Relaxed structures: F-43m CdTe(110) on R-3m NaScO2(10-14)

2 cells of CdTe(110) on 3 of NaScO2(10-14), with [001] along [20-2-1]; the film is strained by +2.5% and −0.8% in the plane and −0.4% along its normal. The learned potential PET-MAD placed the film on the substrate, for up to three pairs of terminations. DFT then relaxed up to 6 Å on each side of the interface, with the rest of the substrate held and the rest of the film rigid, and the same atoms of each slab alone.

The interface (20 Cd, 24 Na, 48 O, 24 Sc and 20 Te atoms), relaxed in r2SCAN+rVV10:
136
Lattice="0 6.4756 0 -9.465 0 0 0 0 53.76" pbc="T T F"
Na -7.887 2.211 7.035
Na -4.732 2.211 7.035
Na -1.577 2.211 7.035
O -6.312 4.053 7.072
O -3.157 4.053 7.072
O -0.002 4.053 7.072
O -9.464 0.351 7.293
O -6.309 0.351 7.293
O -3.154 0.351 7.293
Sc -7.889 5.35 7.265
Sc -4.734 5.35 7.265
Sc -1.579 5.35 7.265
O -7.888 5.541 9.29
O -4.733 5.541 9.29
O -1.578 5.541 9.29
Sc -6.311 0.523 9.385
Sc -3.156 0.523 9.385
Sc -0.001 0.523 9.385
Na -6.311 3.714 9.422
Na -3.156 3.714 9.422
Na -0.001 3.714 9.422
O -7.887 1.916 9.542
O -4.732 1.916 9.542
O -1.577 1.916 9.542
O -6.31 0.598 11.527
O -3.155 0.598 11.527
O 0 0.598 11.527
Sc -7.887 2.028 11.656
Sc -4.732 2.028 11.656
Sc -1.577 2.028 11.656
Na -7.887 5.265 11.656
Na -4.732 5.265 11.656
Na -1.577 5.265 11.656
O -6.31 3.458 11.784
O -3.155 3.458 11.784
O 0 3.458 11.784
O -7.887 2.135 13.786
O -4.732 2.135 13.786
O -1.577 2.135 13.786
Na -6.31 0.327 13.915
Na -3.155 0.327 13.915
Na 0 0.327 13.915
Sc -6.31 3.565 13.915
Sc -3.155 3.565 13.915
Sc 0 3.565 13.915
O -7.887 4.995 14.043
O -4.732 4.995 14.043
O -1.577 4.995 14.043
O -6.31 3.672 16.045
O -3.155 3.672 16.045
O 0 3.672 16.045
Na -7.887 1.864 16.173
Na -4.732 1.864 16.173
Na -1.577 1.864 16.173
Sc -7.887 5.102 16.173
Sc -4.732 5.102 16.173
Sc -1.577 5.102 16.173
O -6.31 0.056 16.302
O -3.155 0.056 16.302
O 0 0.056 16.302
O -7.887 5.209 18.304
O -4.732 5.209 18.304
O -1.577 5.209 18.304
Sc -6.306 0.164 18.431
Sc -3.16 0.164 18.431
Sc 0 0.158 18.426
Na -6.305 3.392 18.444
Na -3.16 3.392 18.444
Na 0.001 3.394 18.431
O -7.88 1.579 18.558
O -4.732 1.579 18.578
O -1.584 1.579 18.557
O 0.001 0.265 20.54
O -6.305 0.254 20.56
O -3.159 0.254 20.561
Sc -7.885 1.656 20.692
Sc -4.732 1.653 20.744
Sc -1.579 1.656 20.69
Na -7.877 4.943 20.688
Na -4.732 4.938 20.69
Na -1.586 4.943 20.686
O -9.464 3.12 20.788
O -6.288 3.126 20.867
O -3.175 3.125 20.865
O -7.912 1.796 22.746
O -1.552 1.796 22.744
O -4.731 1.791 22.815
Sc 0 3.282 22.818
Sc -6.367 3.207 22.925
Sc -3.096 3.207 22.922
O -7.885 4.582 23.023
O -1.578 4.582 23.018
Na -0.001 6.45 23.068
Na -6.359 6.455 23.191
Na -3.105 6.453 23.179
O -4.73 4.528 23.497
Cd -4.718 4.185 25.727
Te -7.067 2.562 25.955
Te -2.361 2.57 25.952
Cd -9.444 3.861 26.537
Te -4.711 5.804 28.102
Cd -6.961 0.996 28.268
Cd -2.462 1.001 28.263
Te -9.445 6.018 28.273
Te -7.078 2.692 30.518
Te -2.345 2.692 30.518
Cd -9.444 4.274 30.519
Cd -4.711 4.274 30.519
Cd -7.078 1.036 32.817
Cd -2.345 1.036 32.817
Te -9.444 5.929 32.817
Te -4.711 5.929 32.817
Te -7.078 2.692 35.116
Te -2.345 2.692 35.116
Cd -9.444 4.274 35.116
Cd -4.711 4.274 35.116
Cd -7.078 1.036 37.415
Cd -2.345 1.036 37.415
Te -9.444 5.929 37.415
Te -4.711 5.929 37.415
Te -7.078 2.692 39.714
Te -2.345 2.692 39.714
Cd -9.444 4.274 39.714
Cd -4.711 4.274 39.714
Cd -7.078 1.036 42.012
Cd -2.345 1.036 42.012
Te -9.444 5.929 42.012
Te -4.711 5.929 42.012
Te -7.077 2.734 44.275
Te -2.344 2.734 44.275
Cd -9.441 4.324 44.378
Cd -4.708 4.324 44.378
Cd -7.078 0.557 46.007
Cd -2.346 0.557 46.007
Te -9.443 5.777 46.783
Te -4.71 5.777 46.783

The strained slab of F-43m CdTe(110) alone (20 Cd and 20 Te atoms), relaxed in r2SCAN+rVV10:
40
Lattice="0 6.4756 0 -9.465 0 0 0 0 34.56" pbc="T T F"
Te -7.07 2.536 6.761
Te -2.336 2.535 6.762
Cd -9.435 3.797 7.537
Cd -4.703 3.797 7.535
Cd -7.069 1.088 9.168
Cd -2.337 1.087 9.169
Te -9.437 5.973 9.273
Te -4.705 5.97 9.272
Te -7.071 2.693 11.534
Te -2.339 2.693 11.534
Cd -9.438 4.275 11.534
Cd -4.705 4.275 11.534
Cd -7.071 1.037 13.833
Cd -2.339 1.037 13.833
Te -9.438 5.931 13.833
Te -4.705 5.931 13.833
Te -7.071 2.693 16.132
Te -2.339 2.693 16.132
Cd -9.438 4.275 16.132
Cd -4.705 4.275 16.132
Cd -7.071 1.037 18.43
Cd -2.339 1.037 18.43
Te -9.438 5.931 18.43
Te -4.705 5.931 18.43
Te -7.071 2.693 20.729
Te -2.339 2.693 20.729
Cd -9.438 4.275 20.729
Cd -4.705 4.275 20.729
Cd -7.071 1.037 23.028
Cd -2.339 1.037 23.028
Te -9.438 5.931 23.028
Te -4.705 5.931 23.028
Te -7.071 2.735 25.29
Te -2.338 2.735 25.29
Cd -9.435 4.325 25.393
Cd -4.702 4.325 25.393
Cd -7.072 0.558 27.023
Cd -2.34 0.558 27.023
Te -9.437 5.778 27.799
Te -4.704 5.778 27.799
